Relaxed structures from a DFT study of interstitial H in amorphous In-Zn oxide (In:Zn = 2:1)

They can include metastable forms and reference structures, such as a clean host or a free molecule. Learned potentials proposed many of the starting structures, and made any amorphous part.

A periodic cell (HIn48O96Zn24, charge +1), relaxed in HSE06:
169
Lattice="13.0532 0 0 0 13.0532 0 0 0 13.0532" pbc="T T T"
O 9.863 8.933 0.207
Zn 4.3 4.625 0.252
O 0.166 7.807 0.307
In 0.945 12.182 0.336
H 7.969 3.458 0.364
O 7.006 3.591 0.387
O 5.217 6.291 0.501
Zn 10.254 10.868 0.467
O 4.779 11.43 0.488
O 5.252 0.976 0.696
Zn 6.606 10.6 0.718
In 11.095 0.772 0.793
O 9.275 12.799 0.751
Zn 3.444 7.236 0.902
O 12.001 11.86 0.87
O 12.554 4.941 1.018
O 2.614 5.491 1.035
O 2.486 0.5 1.106
In 7.324 5.645 1.057
O 12.958 1.601 1.2
O 9.366 4.643 1.212
O 3.333 9.027 1.446
O 7.848 7.58 1.636
O 4.054 3.257 1.71
Zn 5.87 2.503 1.806
In 4.262 12.759 2.027
Zn 7.988 0.087 2.121
In 0.014 6.947 2.144
Zn 9.679 8.445 2.244
In 12.375 3.303 2.314
O 7.21 11.353 2.298
O 10.584 2.048 2.426
O 1.193 11.539 2.376
Zn 8.911 3.031 2.509
O 10.266 10.389 2.51
O 11.044 7.137 2.604
O 7.396 1.846 2.749
In 1.028 0.743 2.771
In 12.262 10.826 2.848
In 2.691 4.38 2.947
Zn 10.195 5.491 2.885
O 6.478 5.522 3.037
O 0.439 8.911 3.002
In 2.448 9.936 3.039
O 1.105 2.984 3.401
In 6.684 7.62 3.396
O 1.253 5.893 3.451
O 3.913 11.487 3.571
O 11.626 4.453 3.829
In 8.647 10.849 3.84
O 12.303 12.994 3.753
O 9.003 4.333 3.946
O 8.431 8.757 3.89
O 8.956 12.945 3.955
O 2.465 0.896 4.157
Zn 10.628 0.909 4.156
O 5.285 0.884 4.548
O 5.231 8.637 4.47
Zn 5.243 10.549 4.66
O 3.513 4.008 4.915
In 7.276 4.862 4.901
In 7.254 0.572 4.975
O 12.188 10.345 4.959
In 0.03 5.282 5.062
In 0.435 8.697 5.113
O 2.329 9.505 5.052
O 6.911 11.392 5.074
In 1.78 2.391 5.446
Zn 4.83 2.602 5.392
Zn 10.258 3.726 5.351
O 7.101 6.854 5.42
Zn 12.846 12.206 5.417
In 3.576 12.853 5.444
O 10.198 1.845 5.807
O 6.65 3.138 5.936
In 8.71 8.181 5.853
O 9.323 10.337 6.018
O 0.526 6.964 6.086
O 1.51 12.175 6.325
O 1.222 4.162 6.416
In 5.392 7.891 6.438
O 11.625 4.631 6.453
O 4.412 11.295 6.48
O 3.454 1.648 6.607
O 8.828 4.87 6.636
O 10.505 7.778 6.63
O 0.188 1.687 6.657
In 3.02 5.073 6.847
In 11.242 10.05 6.835
O 7.986 0.086 6.942
In 2.381 10.282 7.004
In 7.604 10.973 6.967
O 11.602 12.274 7.04
O 4.862 5.999 7.151
O 7.188 8.83 7.251
O 0.359 9.425 7.352
In 10.104 0.64 7.519
In 10.437 5.896 7.623
O 3.967 8.911 7.65
In 7.797 3.505 7.693
In 12.589 3.311 7.752
In 0.436 0.056 7.94
Zn 0.64 7.409 8.015
O 2.237 6.263 8.429
O 3.572 3.785 8.623
In 4.71 11.503 8.605
O 5.245 0.523 8.748
In 3.587 1.723 8.7
O 8.823 2.034 8.681
O 2.694 11.507 8.739
O 10.936 9.816 8.845
Zn 5.165 5.058 8.857
O 12.021 6.765 8.887
O 6.79 11.273 8.858
In 7.332 0.433 8.976
O 10.935 4.19 8.971
Zn 7.607 7.943 8.975
O 11.722 1.361 9.194
O 9.079 6.675 9.186
O 1.69 1.137 9.34
O 6.587 3.923 9.278
In 3.54 7.789 9.319
Zn 13.027 9.83 9.388
O 9.276 12.61 9.431
O 0.625 3.833 9.467
O 0.092 11.765 9.561
O 1.64 8.648 9.67
In 10.603 8.03 9.899
O 5.826 8.163 9.854
Zn 9.584 10.745 9.874
In 2.438 4.81 10.114
In 10.234 2.699 10.288
O 4.247 5.993 10.332
O 8.559 9.149 10.311
In 12.249 5.27 10.352
In 2.043 12.339 10.517
In 11.646 12.745 10.63
In 6.625 10.023 10.686
O 4.719 10.972 10.762
In 0.452 2.288 10.92
Zn 8.88 5.652 10.888
O 12.235 8.788 11
O 7.038 1.054 11.055
In 6.7 3.161 11.249
O 8.721 3.765 11.24
O 3.594 0.586 11.283
O 1.038 5.917 11.284
O 11.831 3.564 11.601
O 10.738 6.303 11.606
In 1.148 8.037 11.572
O 10.341 11.423 11.569
O 0.368 0.347 11.703
In 5.517 7.136 11.681
O 10.46 1.154 11.778
In 8.76 12.927 11.766
O 4.733 3.401 11.859
O 3.37 8.058 11.891
In 5.399 12.789 11.906
O 1.954 3.32 11.975
O 7.541 6.456 12.043
O 7.192 11.593 12.029
O 1.892 10.91 12.082
O 6.31 9.044 12.577
In 3.712 9.986 12.571
Zn 11.431 8.029 12.678
Zn 8.153 8.228 12.773
In 3.413 1.997 12.871
Zn 10.844 4.758 12.976
Zn 1.105 4.863 12.974

A periodic cell (HIn48O96Zn24, charge +1), relaxed in r2SCAN:
169
Lattice="13.0532 0 0 0 13.0532 0 0 0 13.0532" pbc="T T T"
O 9.851 8.918 0.218
O 0.155 7.85 0.314
Zn 4.383 4.598 0.416
In 0.947 12.171 0.383
O 5.237 6.297 0.537
Zn 10.25 10.833 0.492
O 4.731 11.459 0.614
O 5.263 1.032 0.705
In 11.045 0.755 0.836
O 7.103 3.492 0.803
Zn 6.542 10.551 0.757
O 9.238 12.697 0.825
Zn 3.452 7.209 0.925
O 11.978 11.847 0.889
O 12.623 4.982 1.021
In 7.391 5.565 1.047
O 9.49 4.787 1.119
O 2.634 5.466 1.053
O 2.452 0.542 1.16
O 12.911 1.615 1.199
O 3.336 8.987 1.479
O 7.916 7.517 1.639
O 4.001 3.199 1.803
Zn 5.834 2.486 1.98
Zn 8.742 3.072 2.184
In 0.026 6.96 2.154
In 4.237 12.929 2.165
Zn 7.95 13.019 2.178
In 12.319 3.32 2.286
Zn 9.68 8.432 2.279
O 10.474 2.103 2.381
O 7.085 11.2 2.421
O 1.179 11.545 2.432
O 10.258 10.368 2.529
O 11.069 7.173 2.692
In 0.972 0.769 2.804
Zn 10.166 5.534 2.84
O 7.377 1.705 2.852
In 12.261 10.801 2.859
In 2.639 4.367 2.978
O 6.376 5.509 3
O 0.45 8.912 3.036
In 2.473 9.921 3.088
In 6.671 7.597 3.324
O 1.04 2.963 3.446
O 1.257 5.902 3.485
O 3.939 11.446 3.568
O 12.234 0.007 3.791
O 8.928 4.298 3.752
O 11.595 4.487 3.808
O 8.415 8.776 3.906
Zn 5.659 10.6 3.883
In 8.762 10.853 3.982
O 9.002 12.922 3.962
Zn 10.555 1.011 4.122
O 2.438 0.808 4.189
O 5.172 0.833 4.287
O 5.25 8.743 4.295
In 7.244 4.858 4.804
In 7.235 0.729 4.872
O 3.49 3.97 4.923
O 12.127 10.356 4.973
O 6.894 11.53 5
In 0.022 5.267 5.08
O 2.321 9.496 5.1
Zn 4.765 2.529 5.245
Zn 10.24 3.785 5.183
In 0.409 8.699 5.161
O 7.025 6.862 5.374
Zn 12.828 12.218 5.416
In 3.636 12.715 5.423
In 1.772 2.321 5.48
O 6.69 2.929 5.673
O 9.916 1.926 5.81
In 8.616 8.19 5.886
O 0.562 6.94 6.125
O 9.193 10.392 6.128
In 5.289 7.959 6.297
O 1.492 12.145 6.335
O 1.207 4.113 6.437
O 11.585 4.594 6.426
O 8.816 4.867 6.456
O 3.513 1.579 6.574
O 10.455 7.796 6.607
O 0.118 1.644 6.654
O 4.521 11.35 6.674
In 2.995 5.087 6.84
In 11.168 10.027 6.841
O 7.826 0.169 6.943
In 7.287 11.013 6.926
O 11.568 12.277 7.042
O 4.841 6.026 7.084
In 2.39 10.274 7.054
O 7.058 8.855 7.234
In 8.047 3.178 7.278
In 9.972 0.494 7.417
O 0.313 9.427 7.357
In 10.39 5.886 7.586
O 3.893 8.845 7.596
In 12.554 3.295 7.761
In 0.442 0.031 7.964
Zn 0.652 7.422 8.049
O 2.227 6.245 8.462
O 3.636 3.799 8.596
In 3.588 1.742 8.668
O 8.917 1.969 8.67
In 4.661 11.591 8.749
O 6.76 3.884 8.835
Zn 5.251 5.043 8.759
O 11.994 6.778 8.84
O 2.629 11.49 8.806
O 5.245 0.58 8.932
Zn 7.547 7.951 8.939
O 10.915 9.823 8.862
O 6.781 11.315 8.942
O 10.89 4.207 8.96
In 7.33 0.462 9.053
O 9.021 6.681 9.127
O 1.708 1.137 9.338
In 3.564 7.764 9.313
O 11.865 1.456 9.387
O 0.633 3.864 9.445
Zn 13.006 9.828 9.379
O 9.31 12.598 9.414
H 7.419 3.977 9.57
O 1.645 8.651 9.641
O 0.042 11.76 9.579
In 10.576 8.026 9.896
O 5.795 8.177 9.862
Zn 9.532 10.736 9.852
In 2.476 4.794 10.122
In 10.209 2.716 10.304
In 12.274 5.3 10.313
O 4.339 5.93 10.276
O 8.534 9.128 10.304
In 1.989 12.333 10.579
In 6.608 10.006 10.721
In 11.604 12.746 10.663
O 4.688 10.959 10.848
In 0.408 2.27 10.865
O 8.46 3.806 10.919
Zn 8.883 5.703 10.879
O 12.243 8.799 10.988
O 7.063 1.017 11.17
O 1.059 5.941 11.286
O 3.541 0.552 11.368
O 10.719 6.351 11.536
O 11.781 3.617 11.597
In 1.169 8.082 11.579
O 10.306 11.389 11.587
O 0.355 0.328 11.747
In 5.501 7.092 11.688
O 10.369 1.172 11.831
In 8.735 12.857 11.837
In 6.79 2.987 11.869
O 1.947 3.321 11.928
O 3.383 8.034 11.894
O 4.782 3.42 11.96
O 7.537 6.439 12.041
In 5.352 12.765 12.004
O 1.848 10.841 12.125
O 7.152 11.544 12.12
O 6.285 9.007 12.618
In 3.708 9.977 12.641
Zn 11.44 8.091 12.67
Zn 8.14 8.206 12.798
In 3.373 2.016 12.9
Zn 10.945 4.848 12.954
Zn 1.15 4.87 12.954

A periodic cell (HIn48O96Zn24, charge +1), relaxed in HSE06:
169
Lattice="13.0532 0 0 0 13.0532 0 0 0 13.0532" pbc="T T T"
O 9.866 8.922 0.219
O 0.161 7.814 0.302
Zn 4.389 4.602 0.425
In 0.926 12.199 0.381
O 5.244 6.302 0.524
Zn 10.251 10.839 0.494
O 4.735 11.433 0.574
O 5.252 0.999 0.709
Zn 6.548 10.552 0.736
In 11.028 0.755 0.833
O 7.107 3.489 0.81
O 9.227 12.7 0.805
Zn 3.464 7.223 0.919
O 11.97 11.86 0.895
O 12.627 4.946 1.023
In 7.398 5.563 1.046
O 9.488 4.778 1.115
O 2.641 5.469 1.065
O 2.441 0.55 1.153
O 12.897 1.584 1.229
O 3.319 9.011 1.486
O 7.931 7.505 1.648
O 3.993 3.195 1.795
Zn 5.83 2.463 1.967
In 4.202 12.86 2.078
Zn 8.736 3.064 2.204
In 0.029 6.973 2.153
Zn 7.951 13.004 2.179
In 12.33 3.301 2.292
Zn 9.705 8.429 2.279
O 10.474 2.09 2.374
O 7.078 11.181 2.421
O 1.169 11.556 2.417
O 10.263 10.373 2.546
O 11.083 7.153 2.686
In 0.973 0.757 2.814
Zn 10.191 5.503 2.828
O 7.364 1.684 2.866
In 12.253 10.828 2.876
In 2.634 4.359 2.973
O 6.413 5.515 3.003
O 0.434 8.931 3.034
In 2.45 9.943 3.073
In 6.7 7.585 3.333
O 1.053 2.95 3.438
O 1.243 5.891 3.464
O 3.941 11.471 3.545
O 8.943 4.288 3.766
O 11.61 4.454 3.814
O 12.242 13.034 3.801
O 8.431 8.765 3.913
Zn 5.646 10.591 3.888
In 8.745 10.837 3.978
O 8.981 12.898 3.968
Zn 10.549 0.983 4.109
O 2.39 0.795 4.232
O 5.282 8.721 4.298
O 5.189 0.855 4.383
In 7.272 4.86 4.802
In 7.23 0.704 4.882
O 3.495 3.994 4.912
O 12.123 10.359 4.991
O 6.885 11.498 5.025
In 0.016 5.283 5.062
O 2.297 9.558 5.081
Zn 10.248 3.767 5.201
In 0.416 8.731 5.155
Zn 4.775 2.56 5.285
O 7.046 6.85 5.379
Zn 12.821 12.218 5.448
In 3.651 12.757 5.415
In 1.751 2.326 5.486
O 6.696 2.982 5.707
O 9.954 1.901 5.791
In 8.621 8.188 5.885
O 0.506 6.967 6.084
O 9.207 10.383 6.122
In 5.307 7.947 6.289
O 1.211 4.135 6.405
O 11.592 4.622 6.423
O 1.454 12.17 6.403
O 8.834 4.863 6.473
O 3.486 1.619 6.581
O 10.432 7.803 6.641
O 0.115 1.679 6.688
O 4.425 11.376 6.681
In 3.01 5.072 6.823
In 11.172 10.03 6.85
O 7.828 0.155 6.938
In 7.335 10.999 6.935
In 2.4 10.312 7.044
O 4.834 6.031 7.083
O 11.536 12.293 7.065
O 7.069 8.847 7.223
In 8.014 3.228 7.319
In 9.945 0.509 7.401
O 0.332 9.425 7.366
O 3.882 8.825 7.545
In 10.392 5.888 7.587
In 12.566 3.34 7.744
In 0.393 0.063 7.992
Zn 0.645 7.416 8.015
O 2.224 6.237 8.418
O 8.899 1.975 8.649
O 3.631 3.802 8.603
In 3.579 1.751 8.658
In 4.652 11.607 8.747
Zn 5.231 5.062 8.773
O 12 6.755 8.837
O 5.236 0.593 8.911
O 6.768 3.943 8.866
O 10.898 4.189 8.949
Zn 7.557 7.964 8.942
O 10.928 9.823 8.859
O 6.749 11.309 8.911
O 2.645 11.416 8.863
In 7.316 0.454 9.044
O 9.041 6.69 9.136
O 1.721 1.129 9.338
In 3.562 7.76 9.258
O 11.87 1.437 9.421
O 0.63 3.864 9.435
Zn 13.043 9.834 9.382
O 9.252 12.604 9.427
H 7.416 3.999 9.609
O 0.048 11.771 9.596
O 1.665 8.612 9.66
In 10.598 8.023 9.864
O 5.788 8.173 9.861
Zn 9.557 10.745 9.854
In 2.455 4.813 10.092
In 10.213 2.705 10.295
In 12.259 5.286 10.31
O 4.302 5.96 10.274
O 8.529 9.151 10.28
In 1.997 12.348 10.577
In 6.607 10.005 10.714
In 11.633 12.757 10.698
O 4.707 10.958 10.848
In 0.414 2.28 10.856
O 8.465 3.793 10.916
Zn 8.886 5.704 10.885
O 12.255 8.771 10.969
O 7.059 1.018 11.165
O 1.046 5.911 11.275
O 3.555 0.547 11.378
O 10.726 6.34 11.531
O 11.78 3.607 11.577
In 1.169 8.028 11.569
O 10.325 11.41 11.578
O 0.366 0.351 11.75
In 5.497 7.108 11.686
O 10.36 1.176 11.835
In 8.74 12.857 11.813
In 6.811 2.977 11.884
O 1.956 3.309 11.916
O 3.369 8.035 11.942
O 4.813 3.406 11.984
O 7.53 6.428 12.043
In 5.36 12.756 11.984
O 1.853 10.897 12.138
O 7.159 11.551 12.097
Zn 11.444 8.08 12.649
O 6.319 9 12.6
In 3.671 9.982 12.627
Zn 8.152 8.189 12.809
In 3.385 2.018 12.888
Zn 10.955 4.839 12.956
Zn 1.165 4.858 12.96

A periodic cell (HIn48O96Zn24, charge -1), relaxed in r2SCAN:
169
Lattice="13.0532 0 0 0 13.0532 0 0 0 13.0532" pbc="T T T"
O 9.835 8.89 0.207
Zn 4.524 4.544 0.322
O 0.144 7.848 0.331
In 0.927 12.141 0.374
O 6.677 3.698 0.465
O 5.197 6.332 0.527
Zn 10.22 10.813 0.48
O 4.731 11.445 0.534
O 5.241 0.988 0.702
Zn 6.55 10.56 0.704
In 11.051 0.711 0.819
O 9.215 12.67 0.806
Zn 3.427 7.189 0.913
O 11.975 11.793 0.904
O 12.56 4.971 1.025
O 2.617 5.453 1.04
In 7.38 5.545 1.021
O 2.428 0.518 1.085
O 12.933 1.549 1.215
O 9.421 4.705 1.217
O 3.338 8.984 1.465
O 7.891 7.497 1.609
O 3.987 3.179 1.721
Zn 5.883 2.505 1.815
In 4.168 12.856 2.049
In 0.032 6.918 2.15
Zn 7.891 13.022 2.146
O 10.516 2.083 2.333
Zn 8.831 3.087 2.322
In 12.357 3.284 2.268
Zn 9.677 8.379 2.251
O 7.062 11.176 2.382
O 1.218 11.523 2.43
O 10.272 10.308 2.512
O 7.425 1.799 2.735
O 11.075 7.134 2.704
In 1.044 0.745 2.815
In 12.276 10.76 2.846
In 2.679 4.345 2.937
Zn 10.194 5.495 2.915
O 6.414 5.472 3.034
O 0.461 8.883 3.028
In 2.504 9.901 3.093
In 6.673 7.555 3.326
O 1.088 2.918 3.423
O 1.248 5.846 3.483
O 3.998 11.466 3.546
O 11.589 4.373 3.826
O 9.005 12.838 3.811
O 12.279 13.045 3.759
O 8.939 4.341 3.873
O 8.43 8.707 3.888
Zn 5.696 10.582 3.879
In 8.745 10.796 3.936
Zn 10.57 0.921 3.988
O 2.66 0.848 4.07
O 5.251 8.721 4.286
O 5.461 0.928 4.587
O 3.513 3.96 4.923
In 7.238 4.864 4.903
In 7.527 0.888 4.962
O 12.154 10.354 4.954
O 6.949 11.446 5.004
In 13.047 5.218 5.072
O 2.351 9.4 5.078
In 0.403 8.676 5.153
Zn 10.158 3.691 5.316
O 9.544 1.817 5.424
In 1.874 2.324 5.442
Zn 4.869 2.6 5.418
O 7.016 6.873 5.406
Zn 12.815 12.234 5.415
In 3.828 12.797 5.397
In 8.649 8.165 5.887
O 6.656 3.16 6.016
O 0.504 6.913 6.111
O 9.246 10.331 6.08
O 1.528 12.123 6.236
In 5.301 7.979 6.313
O 1.201 4.096 6.41
O 11.556 4.565 6.425
O 0.29 1.591 6.622
O 3.53 1.585 6.613
O 8.804 4.913 6.603
O 10.495 7.788 6.596
O 4.493 11.318 6.637
In 2.963 5.094 6.846
In 11.197 10.069 6.842
In 7.392 10.997 6.923
O 7.958 0.068 6.977
In 2.424 10.302 6.979
O 11.568 12.303 7.023
O 4.811 6.05 7.118
O 7.091 8.847 7.242
H 10.988 2.186 7.341
O 0.33 9.429 7.332
In 10.005 0.69 7.356
In 10.448 5.906 7.611
O 3.897 8.869 7.607
In 12.537 3.209 7.753
In 7.796 3.616 7.794
In 0.541 13.028 7.922
Zn 0.627 7.424 8.033
O 2.189 6.258 8.452
O 3.586 3.811 8.591
In 3.583 1.751 8.718
O 8.755 2.07 8.739
O 2.615 11.547 8.748
In 4.665 11.597 8.703
Zn 5.167 5.096 8.821
O 5.257 0.584 8.874
O 11.998 6.815 8.881
Zn 7.543 7.939 8.949
O 10.909 9.827 8.86
O 6.788 11.313 8.916
In 7.35 0.461 9.031
O 10.859 4.267 9.027
O 9.023 6.693 9.137
O 1.702 1.132 9.349
In 3.516 7.779 9.31
O 0.603 3.861 9.432
O 6.64 4.108 9.413
Zn 12.995 9.819 9.375
O 11.909 1.473 9.543
O 0.046 11.75 9.549
O 9.336 12.669 9.48
O 1.618 8.675 9.652
O 5.785 8.176 9.847
Zn 9.536 10.779 9.843
In 10.554 8.042 9.936
In 2.439 4.772 10.15
In 10.231 2.7 10.328
In 12.251 5.295 10.342
O 4.226 5.992 10.314
O 8.535 9.157 10.284
In 1.988 12.318 10.572
In 6.6 10.019 10.686
In 11.607 12.723 10.66
Zn 8.841 5.633 10.809
O 4.677 10.97 10.794
In 0.379 2.255 10.888
O 12.224 8.822 11.014
O 7.031 1.072 11.136
O 3.544 0.551 11.325
O 8.754 3.79 11.313
O 1.036 5.95 11.298
In 6.718 3.212 11.425
O 11.809 3.62 11.646
O 10.705 6.358 11.579
In 1.144 8.091 11.587
O 10.3 11.378 11.595
O 4.619 3.406 11.75
In 5.485 7.102 11.675
O 0.372 0.274 11.753
In 8.728 12.913 11.814
O 10.411 1.144 11.868
O 3.352 8.051 11.883
In 5.378 12.813 11.941
O 1.868 3.311 11.951
O 7.523 6.451 11.99
O 1.837 10.815 12.11
O 7.152 11.569 12.072
O 6.281 9.02 12.579
In 3.704 9.968 12.605
Zn 11.42 8.018 12.678
Zn 8.131 8.183 12.763
In 3.355 2.034 12.851
Zn 10.805 4.746 12.936
Zn 1.107 4.871 12.971

A periodic cell (HIn48O96Zn24, charge -1), relaxed in HSE06:
169
Lattice="13.0532 0 0 0 13.0532 0 0 0 13.0532" pbc="T T T"
O 9.857 8.878 0.206
Zn 4.519 4.552 0.334
O 0.156 7.804 0.313
In 0.924 12.185 0.383
O 6.715 3.694 0.475
O 5.206 6.334 0.509
Zn 10.24 10.806 0.482
O 4.75 11.416 0.501
O 5.24 0.963 0.689
Zn 6.564 10.553 0.68
In 11.047 0.709 0.811
O 9.225 12.664 0.777
Zn 3.441 7.208 0.911
O 11.986 11.807 0.916
O 12.567 4.927 1.018
In 7.379 5.55 1.019
O 2.432 0.537 1.104
O 2.626 5.456 1.054
O 12.929 1.511 1.25
O 9.419 4.694 1.207
O 3.34 9.013 1.494
O 7.904 7.488 1.614
O 3.988 3.176 1.715
Zn 5.893 2.484 1.786
In 4.161 12.797 1.963
In 0.035 6.931 2.147
Zn 7.911 12.997 2.124
Zn 9.704 8.368 2.244
O 10.522 2.074 2.317
Zn 8.825 3.076 2.322
In 12.376 3.263 2.269
O 7.076 11.149 2.377
O 1.216 11.542 2.429
O 10.289 10.301 2.521
O 7.429 1.762 2.722
O 11.09 7.108 2.698
In 1.049 0.734 2.842
In 2.676 4.336 2.932
Zn 10.216 5.457 2.891
In 12.277 10.785 2.861
O 6.442 5.49 3.042
O 0.449 8.907 3.025
In 2.492 9.935 3.088
In 6.701 7.553 3.332
O 1.104 2.907 3.416
O 1.232 5.835 3.456
O 4.021 11.511 3.527
O 11.601 4.337 3.824
O 9.017 12.802 3.798
O 12.285 13.03 3.782
O 8.938 4.333 3.875
O 8.449 8.695 3.894
Zn 5.704 10.585 3.864
In 8.748 10.771 3.927
Zn 10.568 0.909 3.961
O 2.588 0.823 4.168
O 5.29 8.72 4.288
O 5.507 0.985 4.656
In 7.547 0.808 4.945
O 3.508 3.992 4.915
In 7.259 4.879 4.908
In 13.041 5.23 5.045
O 12.132 10.357 4.971
O 6.952 11.454 5.015
In 0.404 8.716 5.146
O 2.311 9.501 5.07
Zn 10.148 3.689 5.318
O 9.525 1.8 5.399
O 7.029 6.875 5.415
In 3.896 12.854 5.383
In 1.85 2.328 5.467
Zn 4.88 2.656 5.46
Zn 12.787 12.229 5.454
In 8.648 8.169 5.889
O 6.599 3.299 6.092
O 0.445 6.941 6.053
O 9.248 10.324 6.07
In 5.317 7.984 6.304
O 1.203 4.126 6.38
O 11.554 4.593 6.407
O 1.418 12.147 6.379
O 0.255 1.647 6.648
O 3.528 1.628 6.612
O 8.819 4.899 6.621
O 10.463 7.795 6.636
O 4.423 11.375 6.643
In 2.983 5.081 6.826
In 11.188 10.068 6.856
In 7.423 10.991 6.926
O 7.971 0.056 6.982
In 2.404 10.362 6.989
O 11.497 12.326 7.046
O 4.783 6.093 7.156
O 7.098 8.849 7.233
In 9.979 0.739 7.315
O 0.321 9.41 7.347
H 10.959 2.222 7.371
O 3.882 8.875 7.538
In 10.438 5.902 7.608
In 12.531 3.271 7.728
In 7.785 3.646 7.825
In 0.402 0.049 7.978
Zn 0.6 7.407 7.983
O 2.167 6.245 8.399
O 3.576 3.811 8.594
In 3.575 1.753 8.697
O 8.732 2.067 8.723
In 4.665 11.601 8.708
Zn 5.151 5.094 8.845
O 2.653 11.435 8.831
O 5.244 0.588 8.874
O 11.995 6.782 8.871
O 10.908 9.829 8.863
O 6.758 11.299 8.885
In 7.333 0.458 9.032
O 10.869 4.244 9.012
Zn 7.547 7.949 8.955
O 9.035 6.695 9.143
In 3.518 7.76 9.208
O 1.719 1.116 9.344
O 0.596 3.854 9.415
O 6.644 4.139 9.439
Zn 13.036 9.813 9.379
O 11.923 1.417 9.541
O 0.051 11.749 9.575
O 9.233 12.659 9.573
O 1.655 8.635 9.671
O 5.773 8.175 9.84
In 10.571 8.033 9.898
Zn 9.555 10.775 9.873
In 2.41 4.792 10.109
In 10.24 2.676 10.308
In 12.233 5.276 10.338
O 4.179 6.026 10.302
O 8.53 9.159 10.28
In 1.999 12.327 10.566
In 6.602 10.017 10.682
In 11.646 12.714 10.719
Zn 8.839 5.627 10.818
O 4.706 10.97 10.809
In 0.391 2.259 10.868
O 12.244 8.774 10.984
O 7.02 1.075 11.138
O 3.55 0.538 11.348
O 8.765 3.767 11.279
O 1.02 5.913 11.283
In 6.734 3.207 11.44
O 11.812 3.594 11.615
O 10.712 6.336 11.569
In 1.157 8.027 11.573
O 10.346 11.373 11.602
In 5.472 7.117 11.666
O 0.39 0.301 11.758
O 4.651 3.402 11.777
In 8.738 12.907 11.786
O 10.422 1.139 11.868
O 1.882 3.298 11.93
In 5.391 12.806 11.92
O 7.51 6.439 11.987
O 3.334 8.042 11.967
O 1.85 10.877 12.136
O 7.165 11.571 12.058
Zn 11.431 7.998 12.649
O 6.315 9.007 12.56
In 3.674 9.973 12.599
In 3.372 2.037 12.839
Zn 8.146 8.164 12.759
Zn 10.82 4.726 12.932
Zn 1.129 4.855 12.973
